Relaxed point defects in MoRu3 (P-6m2)

Each is one defect in a periodic cell, named by the atoms that it adds and removes. Nearby atoms may have rearranged, and its site needn't be the most stable one. Unless it was free, the lattice is the bulk crystal's, which may come from another functional.

One interstitial F atom (FMo16Ru48), relaxed in r2SCAN with the lattice free:
65
Lattice="0 0 -8.7772 -5.4708 -9.4757 0 -5.4708 9.4757 0" pbc="T T T"
Mo -8.228 -4.698 -8.759
Mo -5.469 -4.709 -8.759
Mo -9.547 -2.413 -8.759
Mo -8.177 -0.019 -8.759
Mo -2.761 -0.019 -8.759
Mo -6.788 2.365 -8.759
Mo -4.15 2.365 -8.759
Mo -8.181 4.778 -8.759
Mo -6.862 7.063 -8.759
F -5.469 -7.899 -8.073
Ru -6.841 -5.539 -6.543
Ru -4.097 -5.539 -6.543
Ru -8.197 -3.157 -6.524
Ru -5.469 -3.15 -6.535
Ru -2.741 -3.157 -6.524
Ru -9.582 -0.792 -6.542
Ru -6.827 -0.798 -6.535
Ru -4.111 -0.798 -6.535
Ru -1.356 -0.792 -6.542
Ru -8.21 1.585 -6.542
Ru -5.469 1.569 -6.524
Ru -2.728 1.585 -6.542
Ru -6.834 3.947 -6.544
Ru -4.104 3.947 -6.544
Ru -5.469 6.311 -6.544
Ru -5.469 -7.899 -6.11
Ru -8.2 -4.742 -4.398
Ru -5.469 -4.729 -4.423
Ru -2.739 -4.742 -4.398
Ru -9.571 -2.366 -4.398
Ru -6.837 -2.372 -4.396
Ru -4.101 -2.372 -4.396
Ru -1.367 -2.366 -4.398
Ru -8.195 -0.008 -4.423
Ru -5.469 -0.002 -4.396
Ru -2.744 -0.008 -4.423
Ru -6.841 2.363 -4.398
Ru -4.097 2.363 -4.398
Ru -5.469 4.735 -4.379
Ru -9.481 2.419 -4.324
Ru -1.457 2.419 -4.324
Ru -5.469 9.368 -4.324
Ru -5.469 -7.899 -2.308
Ru -6.821 -5.471 -2.259
Ru -4.117 -5.471 -2.259
Ru -8.208 -3.163 -2.264
Ru -5.469 -3.165 -2.274
Ru -2.73 -3.163 -2.264
Ru -9.513 -0.809 -2.259
Ru -6.84 -0.79 -2.274
Ru -4.098 -0.79 -2.274
Ru -1.425 -0.809 -2.259
Ru -8.161 1.534 -2.259
Ru -2.777 1.534 -2.259
Ru -5.469 1.58 -2.264
Ru -6.837 3.945 -2.265
Ru -4.101 3.945 -2.265
Ru -5.469 6.315 -2.265
Mo -9.383 2.476 -0.23
Mo -1.555 2.476 -0.23
Mo -5.469 9.254 -0.23
Mo -6.819 -2.361 -0.013
Mo -4.119 -2.361 -0.013
Mo -5.469 -0.023 -0.013
Mo -5.469 4.735 -0.028
